Relaxed structures: I-42d MgSiAs2(101) on Pm-3m BaSnO3(100)

2 cells of MgSiAs2(101) on 4 of BaSnO3(100), with [010] along [011]; the film is strained by −1.2% and −4.3% in the plane and +1.9% along its normal. The learned potential PET-MAD placed the film on the substrate, for up to three pairs of terminations. DFT then relaxed up to 6 Å on each side of the interface, with the rest of the substrate held and the rest of the film rigid, and the same atoms of each slab alone.

The interface (40 As, 20 Ba, 20 Mg, 60 O, 20 Si and 20 Sn atoms), relaxed in r2SCAN+rVV10:
180
Lattice="4.1233 4.1233 0 -8.2465 8.2465 0 0 0 60.48" pbc="T T F"
O 2.059 2.06 6.926
O -2.065 6.183 6.926
O 2.059 6.183 6.926
O -2.065 10.307 6.926
Ba -4.122 4.122 7.05
Ba 0.001 4.122 7.05
Ba -8.245 8.245 7.05
Ba -4.122 8.245 7.05
O 0 2.06 8.986
Sn 2.06 2.059 8.965
O -2.061 4.122 8.987
O 2.062 4.122 8.987
O -4.123 6.183 8.986
Sn -2.063 6.183 8.965
O 0 6.183 8.986
Sn 2.061 6.183 8.965
O -6.184 8.245 8.987
O -2.061 8.245 8.987
O -4.123 10.306 8.986
Sn -2.063 10.306 8.965
O -2.063 2.062 11.036
O 2.061 2.062 11.036
O -6.186 6.185 11.036
O -2.063 6.185 11.036
Ba -0.003 4.12 11.065
Ba 4.121 4.12 11.065
Ba -4.126 8.244 11.065
Ba -0.002 8.244 11.065
Sn -2.062 2.062 13.099
O 0 2.062 13.099
Sn 2.062 2.062 13.099
O -2.062 4.123 13.099
O 2.062 4.123 13.099
Sn -6.185 6.185 13.099
O -4.123 6.185 13.099
Sn -2.062 6.185 13.099
O 0 6.185 13.099
O -6.185 8.246 13.099
O -2.062 8.246 13.099
O -4.123 10.308 13.099
Ba 0 0 15.161
O -2.062 2.062 15.161
O 2.062 2.062 15.161
Ba -4.123 4.123 15.161
Ba 0 4.123 15.161
O -6.185 6.185 15.161
O -2.062 6.185 15.161
Ba -4.123 8.246 15.161
Sn -2.062 2.062 17.222
O 0 2.062 17.222
Sn 2.062 2.062 17.222
O -2.062 4.123 17.222
O 2.062 4.123 17.222
Sn -6.185 6.185 17.222
O -4.123 6.185 17.222
Sn -2.062 6.185 17.222
O 0 6.185 17.222
O -6.185 8.246 17.222
O -2.062 8.246 17.222
O -4.123 10.308 17.222
Ba 0 0 19.284
O -2.062 2.062 19.284
O 2.062 2.062 19.284
Ba -4.123 4.123 19.284
Ba 0 4.123 19.284
O -6.185 6.185 19.284
O -2.062 6.185 19.284
Ba -4.123 8.246 19.284
O -0.006 2.076 21.332
Sn 2.055 2.064 21.334
Sn -2.054 6.183 21.349
O -6.175 8.248 21.344
Sn -2.06 2.069 21.369
O -2.046 4.126 21.366
O 2.052 4.128 21.369
Sn -6.174 6.189 21.352
O -4.112 6.185 21.354
O 0.004 6.188 21.377
O -2.064 8.248 21.396
O -4.119 10.297 21.384
Ba -0.018 0.021 23.274
Ba -4.092 4.114 23.322
O 1.968 2.059 23.38
O -2.042 6.138 23.442
O -6.096 6.223 23.437
Ba -4.111 8.255 23.422
O -2.069 2.092 23.497
Ba 0.013 4.128 23.46
O -4.182 10.437 25.223
Sn -6.188 10.298 25.428
O 0.038 1.888 25.495
O 2.213 4.085 25.536
Sn -2.043 6.201 25.502
O -1.824 8.235 25.453
Sn -2.064 10.308 25.498
O -4.093 6.043 25.615
O -6.361 8.279 25.555
Sn -2.023 2.08 25.671
O -2.212 4.157 25.687
O 0.015 6.364 25.67
Mg 4.083 4.106 26.455
Mg -4.121 4.166 26.536
As -2.922 10.439 27.912
As 2.62 5.477 28.388
As -3.249 7.973 28.473
Si 0.384 5.798 28.941
As -6.154 10.063 29.029
Si -5.612 7.757 29.163
As -3.889 4.019 29.316
Si 0 2.19 30.083
Si -1.867 8.444 30.349
As -0.099 4.424 30.742
As -6.332 6.523 31.008
Mg -4.803 10.933 31.301
Mg -2.524 4.723 31.479
As -0.434 1.048 32.135
As -2.467 7.199 32.224
Mg 1.189 5.317 32.859
Mg -4.995 7.379 32.859
As -3.189 3.597 33.724
As -5.251 9.782 33.724
Si 0.726 1.698 34.167
Si -1.335 7.883 34.167
As 0.363 3.881 34.846
As -5.822 5.942 34.846
Si -1.825 4.248 35.51
Si -3.887 10.433 35.51
As 0.082 0.333 35.955
As -1.979 6.518 35.955
Mg 1.804 4.711 36.827
Mg -4.38 6.773 36.827
As -2.379 3.078 37.469
As -4.441 9.262 37.469
Mg -0.742 7.249 38.118
Mg -6.927 9.31 38.118
As 1.064 3.467 38.983
As -5.121 5.529 38.983
Si -1.205 3.629 39.427
Si -3.267 9.814 39.427
As -1.568 5.812 40.105
As -7.753 7.874 40.105
Si 2.428 4.118 40.77
Si -3.757 6.18 40.77
As -1.849 2.264 41.215
As -3.911 8.45 41.215
Mg -0.127 6.643 42.087
Mg -6.312 8.704 42.087
As 1.875 2.947 42.729
As -4.31 5.009 42.729
Mg -0.612 2.995 43.378
Mg -2.674 9.18 43.378
As -0.867 5.398 44.243
As -7.052 7.46 44.243
Si 3.048 3.499 44.686
Si -3.137 5.561 44.686
As -1.438 1.559 45.365
As -3.5 7.744 45.365
Si 0.496 6.05 46.029
Si -5.688 8.111 46.029
As -3.781 4.196 46.474
As -5.842 10.381 46.474
Mg 0.003 2.389 47.346
Mg -2.059 8.574 47.346
As -6.324 6.962 47.918
As -0.095 4.91 48.01
Mg -2.615 5.048 48.62
Mg -4.624 11.047 48.747
As -0.856 1.147 49.484
As -2.899 7.449 49.54
Si -5.227 7.529 49.872
Si 1 5.572 50.007
As -3.538 3.656 50.611
Si 0.649 2.167 50.84
As -5.435 9.686 50.856
Si -1.596 8.18 51.417
As -6.212 6.337 51.619
As 0.51 4.211 51.872
Mg -1.972 5.04 52.159
Mg -4.361 7.759 52.664
As -2.035 7.233 53.484

The strained slab of I-42d MgSiAs2(101) alone (40 As, 20 Mg and 20 Si atoms), relaxed in r2SCAN+rVV10:
80
Lattice="4.1233 4.1233 0 -8.2465 8.2465 0 0 0 40.32" pbc="T T F"
As -6.334 7.497 6.777
Mg -1.776 9.256 7.512
Mg -4.448 11.65 8.042
As -1.116 1.762 8.384
As -3.12 7.405 8.645
Si -5.414 7.888 8.867
As -3.88 4.052 9.388
Si 0.976 6.016 9.449
As -5.783 10.092 9.632
Si 0.253 2.228 10.251
Si -1.906 8.391 10.375
As -6.144 6.593 10.738
As -0.08 4.499 10.758
Mg -2.548 4.874 11.52
Mg -4.419 11.005 11.645
As -0.429 1.155 12.243
As -2.499 7.303 12.331
Mg 1.173 5.372 12.92
Mg -5.012 7.434 12.92
As -3.206 3.652 13.784
As -5.267 9.837 13.784
Si 0.71 1.753 14.228
Si -1.352 7.938 14.228
As 0.347 3.935 14.907
As -5.838 5.997 14.907
Si -1.842 4.303 15.571
Si -3.904 10.488 15.571
As 0.066 0.388 16.016
As -1.996 6.573 16.016
Mg 1.788 4.766 16.888
Mg -4.397 6.827 16.888
As -2.396 3.132 17.53
As -4.457 9.317 17.53
Mg -0.759 7.303 18.179
Mg -6.944 9.365 18.179
As 1.048 3.522 19.044
As -5.137 5.583 19.044
Si -1.222 3.684 19.487
Si -3.284 9.869 19.487
As -1.585 5.867 20.166
As -7.77 7.928 20.166
Si 2.411 4.173 20.83
Si -3.774 6.234 20.83
As -1.866 2.319 21.275
As -3.927 8.504 21.275
Mg -0.144 6.697 22.147
Mg -6.329 8.759 22.147
As 1.858 3.002 22.789
As -4.327 5.064 22.789
Mg -0.629 3.05 23.439
Mg -2.69 9.235 23.439
As -0.884 5.453 24.304
As -7.069 7.515 24.304
Si 3.031 3.554 24.747
Si -3.154 5.616 24.747
As -1.455 1.613 25.426
As -3.516 7.798 25.426
Si 0.48 6.104 26.09
Si -5.705 8.166 26.09
As -3.797 4.251 26.535
As -5.859 10.436 26.535
Mg -0.014 2.444 27.407
Mg -2.075 8.629 27.407
As -6.34 7.017 27.979
As -0.111 4.964 28.07
Mg -2.632 5.103 28.681
Mg -4.641 11.102 28.808
As -0.872 1.202 29.544
As -2.916 7.504 29.6
Si -5.244 7.584 29.933
Si 0.984 5.627 30.067
As -3.555 3.711 30.672
Si 0.632 2.221 30.9
As -5.452 9.741 30.917
Si -1.613 8.234 31.477
As -6.229 6.392 31.68
As 0.494 4.266 31.933
Mg -1.989 5.094 32.22
Mg -4.378 7.814 32.725
As -2.051 7.288 33.544

The interface (40 As, 20 Ba, 20 Mg, 60 O, 20 Si and 20 Sn atoms), relaxed in r2SCAN+rVV10:
180
Lattice="4.1233 4.1233 0 -8.2465 8.2465 0 0 0 60.48" pbc="T T F"
O 2.059 2.06 7.421
O -2.065 6.183 7.421
O 2.059 6.183 7.421
O -2.065 10.307 7.421
Ba -4.122 4.122 7.545
Ba 0.001 4.122 7.545
Ba -8.245 8.245 7.545
Ba -4.122 8.245 7.545
O 0 2.06 9.481
Sn 2.06 2.059 9.46
O -2.061 4.122 9.482
O 2.062 4.122 9.482
O -4.123 6.183 9.481
Sn -2.063 6.183 9.46
O 0 6.183 9.481
Sn 2.061 6.183 9.46
O -6.184 8.245 9.482
O -2.061 8.245 9.482
O -4.123 10.306 9.481
Sn -2.063 10.306 9.46
O -2.063 2.062 11.531
O 2.061 2.062 11.531
O -6.186 6.185 11.531
O -2.063 6.185 11.531
Ba -0.003 4.12 11.56
Ba 4.121 4.12 11.56
Ba -4.126 8.244 11.56
Ba -0.002 8.244 11.56
Sn -2.062 2.062 13.594
O 0 2.062 13.594
Sn 2.062 2.062 13.594
O -2.062 4.123 13.594
O 2.062 4.123 13.594
Sn -6.185 6.185 13.594
O -4.123 6.185 13.594
Sn -2.062 6.185 13.594
O 0 6.185 13.594
O -6.185 8.246 13.594
O -2.062 8.246 13.594
O -4.123 10.308 13.594
Ba 0 0 15.656
O -2.062 2.062 15.656
O 2.062 2.062 15.656
Ba -4.123 4.123 15.656
Ba 0 4.123 15.656
O -6.185 6.185 15.656
O -2.062 6.185 15.656
Ba -4.123 8.246 15.656
Sn -2.062 2.062 17.717
O 0 2.062 17.717
Sn 2.062 2.062 17.717
O -2.062 4.123 17.717
O 2.062 4.123 17.717
Sn -6.185 6.185 17.717
O -4.123 6.185 17.717
Sn -2.062 6.185 17.717
O 0 6.185 17.717
O -6.185 8.246 17.717
O -2.062 8.246 17.717
O -4.123 10.308 17.717
Ba 0 0 19.779
O -2.062 2.062 19.779
O 2.062 2.062 19.779
Ba -4.123 4.123 19.779
Ba 0 4.123 19.779
O -6.185 6.185 19.779
O -2.062 6.185 19.779
Ba -4.123 8.246 19.779
O -0.028 2.034 21.809
Sn -2.062 2.065 21.835
Sn 2.064 2.072 21.829
O 2.022 4.159 21.783
O -4.111 6.148 21.82
Sn -6.18 6.191 21.816
O -6.149 8.227 21.81
O -2.065 8.244 21.84
O -4.089 10.32 21.813
O -2.032 4.141 21.89
Sn -2.062 6.194 21.874
O -0.013 6.239 21.89
O 2.083 2.114 23.795
Ba -4.106 4.136 23.786
Ba -4.228 8.351 23.8
O -2.084 2.093 23.933
Ba 0.154 3.953 23.899
O -6.077 6.123 23.891
Ba -0.019 0.033 24
O -2.212 6.286 24.031
O -6.294 8.204 25.768
O -0.061 5.729 25.932
Sn -6.099 6.196 25.906
O -3.897 9.912 25.938
Sn 1.941 6.304 25.972
O 2.351 4.315 26.111
Sn -2.071 6.346 26.095
O -1.466 8.317 26.124
O -0.255 2.559 26.191
O -2.439 4.211 26.287
O -4.152 6.371 26.408
Sn -5.485 9.499 27.067
Mg -0.293 4.132 27.308
Mg -4.068 4.558 27.403
As 2.377 3.703 27.823
As 0.44 6.386 28.746
Si -1.899 6.476 28.971
As -5.893 7.862 28.994
Si 0.068 0.28 29.255
As -2.358 8.723 29.503
As -0.277 2.583 29.673
Si -4.453 8.994 30.518
Si -2.399 2.882 30.566
As -2.618 5.194 30.836
As -4.753 11.259 30.994
Mg -5.101 5.345 31.645
Mg 1.069 3.36 31.75
As 1.064 5.841 32.466
As -5.087 7.841 32.454
Mg -1.441 5.947 33.081
Mg -7.626 8.008 33.081
As 0.365 2.165 33.945
As -1.697 8.35 33.945
Si -1.905 2.327 34.389
Si -3.966 8.512 34.389
As -2.268 4.51 35.068
As -4.329 10.695 35.068
Si 1.729 2.816 35.732
Si -4.456 4.878 35.732
As 1.575 5.086 36.177
As -4.61 7.147 36.177
Mg -0.826 5.34 37.049
Mg -7.011 7.402 37.049
As 1.175 1.645 37.691
As -0.887 7.83 37.691
Mg -1.311 1.693 38.34
Mg -3.373 7.878 38.34
As -1.567 4.096 39.205
As -3.628 10.281 39.205
Si -3.836 4.259 39.648
Si -5.898 10.444 39.648
As 1.986 4.38 40.327
As -4.199 6.441 40.327
Si -0.203 4.748 40.991
Si -6.388 6.809 40.991
As -0.357 7.017 41.436
As -6.542 9.079 41.436
Mg -0.696 1.087 42.308
Mg -2.758 7.272 42.308
As -0.756 3.577 42.95
As -2.818 9.762 42.95
Mg -3.243 3.625 43.6
Mg -5.304 9.81 43.6
As 2.687 3.966 44.464
As -3.498 6.028 44.464
Si 0.417 4.129 44.908
Si -5.768 6.19 44.908
As 0.054 6.311 45.587
As -6.131 8.373 45.587
Si -0.073 0.494 46.251
Si -2.134 6.679 46.251
As -0.227 2.764 46.696
As -2.288 8.949 46.696
Mg -2.628 3.019 47.568
Mg -4.689 9.204 47.568
As 3.443 3.486 48.235
As -2.745 5.51 48.245
Mg 0.928 3.655 48.806
Mg -5.269 5.43 48.967
As -5.439 7.973 49.622
As 0.679 6.051 49.745
Si -7.671 8.257 50.127
Si -1.597 5.987 50.281
As 0.154 2.215 50.836
As -2.105 8.139 51.068
Si -4.39 8.651 51.587
Si -2.088 2.389 51.656
As -4.022 11.085 52.09
Mg 1.681 3.964 52.162
As -2.01 4.701 52.245
Mg -4.528 5.443 52.414
As -5.86 7.583 53.238

The strained slab of I-42d MgSiAs2(101) alone (40 As, 20 Mg and 20 Si atoms), relaxed in r2SCAN+rVV10:
80
Lattice="4.1233 4.1233 0 -8.2465 8.2465 0 0 0 40.32" pbc="T T F"
As 3.447 4.075 7.01
Mg -4.365 9.957 7.745
Mg 1.209 4.104 8.275
As 0.417 6.585 8.617
As -5.709 8.106 8.878
Si 0.243 0.342 9.1
As -2.346 8.876 9.623
Si -1.613 6.717 9.682
As -0.126 2.547 9.865
Si -2.336 2.929 10.484
Si -4.495 9.092 10.608
As -2.669 5.2 10.991
As -4.61 11.418 10.971
Mg -5.137 5.576 11.754
Mg 1.238 3.459 11.878
As 1.105 5.979 12.476
As -5.089 8.005 12.564
Mg -1.417 6.073 13.153
Mg -7.602 8.135 13.153
As 0.389 2.291 14.018
As -1.672 8.476 14.018
Si -1.88 2.454 14.461
Si -3.942 8.639 14.461
As -2.243 4.637 15.14
As -4.305 10.822 15.14
Si 1.753 2.943 15.804
Si -4.432 5.004 15.804
As 1.599 5.212 16.249
As -4.586 7.274 16.249
Mg -0.802 5.467 17.121
Mg -6.987 7.529 17.121
As 1.2 1.772 17.763
As -0.862 7.957 17.763
Mg -1.287 1.82 18.412
Mg -3.349 8.005 18.412
As -1.542 4.223 19.277
As -3.604 10.408 19.277
Si -3.812 4.385 19.721
Si -5.873 10.57 19.721
As 2.01 4.506 20.399
As -4.175 6.568 20.399
Si -0.179 4.874 21.064
Si -6.363 6.936 21.064
As -0.332 7.144 21.508
As -6.517 9.205 21.508
Mg -0.672 1.214 22.38
Mg -2.733 7.399 22.38
As -0.732 3.703 23.022
As -2.794 9.888 23.022
Mg -3.218 3.751 23.672
Mg -5.28 9.936 23.672
As 2.711 4.093 24.537
As -3.474 6.154 24.537
Si 0.442 4.255 24.98
Si -5.743 6.317 24.98
As 0.079 6.438 25.659
As -6.106 8.5 25.659
Si -0.048 0.621 26.323
Si -2.11 6.806 26.323
As -0.202 2.89 26.768
As -2.264 9.075 26.768
Mg -2.603 3.145 27.64
Mg -4.665 9.33 27.64
As 3.468 3.613 28.308
As -2.72 5.637 28.317
Mg 0.952 3.781 28.879
Mg -5.244 5.556 29.039
As -5.415 8.1 29.695
As 0.704 6.177 29.817
Si -7.646 8.384 30.199
Si -1.572 6.114 30.353
As 0.178 2.341 30.908
As -2.081 8.266 31.14
Si -2.064 2.515 31.728
Si -4.366 8.777 31.659
Mg 1.705 4.091 32.234
As -3.997 11.212 32.162
As -1.985 4.828 32.317
Mg -4.504 5.569 32.487
As -5.836 7.709 33.31

The interface (40 As, 20 Ba, 20 Mg, 60 O, 20 Si and 20 Sn atoms), relaxed in r2SCAN+rVV10:
180
Lattice="4.1233 4.1233 0 -8.2465 8.2465 0 0 0 60.48" pbc="T T F"
O -0.001 2.059 7.277
Sn 2.06 2.06 7.295
O -2.059 4.122 7.277
O 2.064 4.122 7.277
O -4.124 6.182 7.277
Sn -2.063 6.184 7.295
O -0.001 6.182 7.277
Sn 2.06 6.184 7.295
O -6.182 8.245 7.277
O -2.059 8.245 7.277
O -4.124 10.306 7.277
Sn -2.063 10.307 7.295
O 2.062 2.061 9.322
Ba -0.002 4.12 9.268
O -2.062 6.184 9.322
O 2.062 6.184 9.322
Ba -4.125 8.243 9.268
Ba -0.002 8.243 9.268
O -2.062 10.307 9.322
Ba -4.125 12.366 9.268
O 0.001 2.061 11.378
O -2.059 4.122 11.378
O 2.064 4.122 11.378
O -4.122 6.184 11.378
Sn -2.061 6.183 11.383
O 0.001 6.184 11.378
Sn 2.062 6.183 11.383
O -6.183 8.245 11.378
O -2.059 8.245 11.378
Sn -6.184 10.306 11.383
O -4.123 10.308 11.378
Sn -2.061 10.306 11.383
Ba 0 0 13.438
O -2.062 2.062 13.438
O 2.062 2.062 13.438
Ba -4.123 4.123 13.438
Ba 0 4.123 13.438
O -6.185 6.185 13.438
O -2.062 6.185 13.438
Ba -4.123 8.246 13.438
Sn -2.062 2.062 15.5
O 0 2.062 15.5
Sn 2.062 2.062 15.5
O -2.062 4.123 15.5
O 2.062 4.123 15.5
Sn -6.185 6.185 15.5
O -4.123 6.185 15.5
Sn -2.062 6.185 15.5
O 0 6.185 15.5
O -6.185 8.246 15.5
O -2.062 8.246 15.5
O -4.123 10.308 15.5
Ba 0 0 17.561
O -2.062 2.062 17.561
O 2.062 2.062 17.561
Ba -4.123 4.123 17.561
Ba 0 4.123 17.561
O -6.185 6.185 17.561
O -2.062 6.185 17.561
Ba -4.123 8.246 17.561
Sn -2.062 2.062 19.623
O 0 2.062 19.623
Sn 2.062 2.062 19.623
O -2.062 4.123 19.623
O 2.062 4.123 19.623
Sn -6.185 6.185 19.623
O -4.123 6.185 19.623
Sn -2.062 6.185 19.623
O 0 6.185 19.623
O -6.185 8.246 19.623
O -2.062 8.246 19.623
O -4.123 10.308 19.623
Ba -0.022 8.244 21.639
O -2.069 2.103 21.674
Ba 0.009 4.107 21.662
O -6.198 6.228 21.726
O -2.097 6.177 21.663
Ba -8.216 8.244 21.659
Ba -4.135 8.266 21.67
O -6.139 10.241 21.699
O 2.158 4.12 23.593
O 0.044 2.124 23.713
O -2.148 4.123 23.745
O -0.057 6.066 23.704
Sn -2.112 6.158 23.694
Sn 2.069 6.155 23.701
O -2.059 8.224 23.71
Sn 2.084 2.112 23.791
Sn -6.167 6.185 23.816
O -4.137 6.214 23.765
O -6.152 8.279 23.923
O -4.097 10.322 23.853
Ba -0.003 7.916 25.623
Ba -0.019 0.173 25.702
O 2.099 6.125 25.676
O -2.093 6.325 25.837
Ba -4.05 8.297 25.761
O 2.032 2.336 25.909
Ba -0.155 4.112 25.852
O -2.019 10.167 25.892
As -2.755 5.573 27.523
Mg -5.502 6.042 27.736
Mg 2.189 2.549 27.885
As 0.552 6.172 28.602
As -5.861 8.352 28.721
Si -0.01 0.049 29.104
Si -1.604 6.509 29.28
As -0.085 2.404 29.454
As -2.24 8.719 29.699
Si -2.237 2.853 30.298
Si -4.434 8.986 30.503
As -2.49 5.088 30.902
As -4.622 11.225 31.046
Mg 1.136 3.326 31.632
Mg -4.907 5.347 31.716
As 1.289 5.844 32.32
As -4.941 7.797 32.432
Mg -1.261 5.901 33.04
Mg -7.445 7.962 33.04
As 0.546 2.119 33.905
As -1.516 8.304 33.905
Si -1.724 2.281 34.348
Si -3.785 8.466 34.348
As -2.087 4.464 35.027
As -4.148 10.649 35.027
Si 1.91 2.77 35.691
Si -4.275 4.832 35.691
As 1.756 5.04 36.136
As -4.429 7.101 36.136
Mg -0.645 5.295 37.008
Mg -6.83 7.356 37.008
As 1.356 1.599 37.65
As -0.706 7.784 37.65
Mg -1.13 1.647 38.3
Mg -3.192 7.832 38.3
As -1.386 4.05 39.165
As -3.447 10.235 39.165
Si -3.655 4.213 39.608
Si -5.717 10.398 39.608
As 2.167 4.334 40.287
As -4.018 6.396 40.287
Si -0.022 4.702 40.951
Si -6.207 6.763 40.951
As -0.176 6.971 41.396
As -6.361 9.033 41.396
Mg -0.515 1.041 42.268
Mg -2.577 7.226 42.268
As -0.575 3.531 42.91
As -2.637 9.716 42.91
Mg -3.062 3.579 43.559
Mg -5.123 9.764 43.559
As 2.868 3.92 44.424
As -3.317 5.982 44.424
Si 0.598 4.083 44.867
Si -5.587 6.144 44.867
As 0.235 6.265 45.546
As -5.95 8.327 45.546
Si 0.108 0.448 46.211
Si -1.953 6.633 46.211
As -0.046 2.718 46.655
As -2.107 8.903 46.655
Mg -2.447 2.973 47.527
Mg -4.508 9.158 47.527
As -2.561 5.502 48.195
As -4.625 11.649 48.204
Mg -5.076 5.67 48.766
Mg 1.097 3.322 48.926
As 0.927 5.866 49.582
As -5.325 8.066 49.705
Si -1.305 6.149 50.087
Si -7.601 8.003 50.24
As -1.727 8.354 50.796
As 0.137 1.908 51.028
Si -2.148 2.42 51.547
Si -3.969 8.528 51.616
As -1.779 4.854 52.05
Mg -4.323 5.98 52.122
As -3.89 10.84 52.204
Mg 1.837 3.335 52.374
As 0.505 5.475 53.198
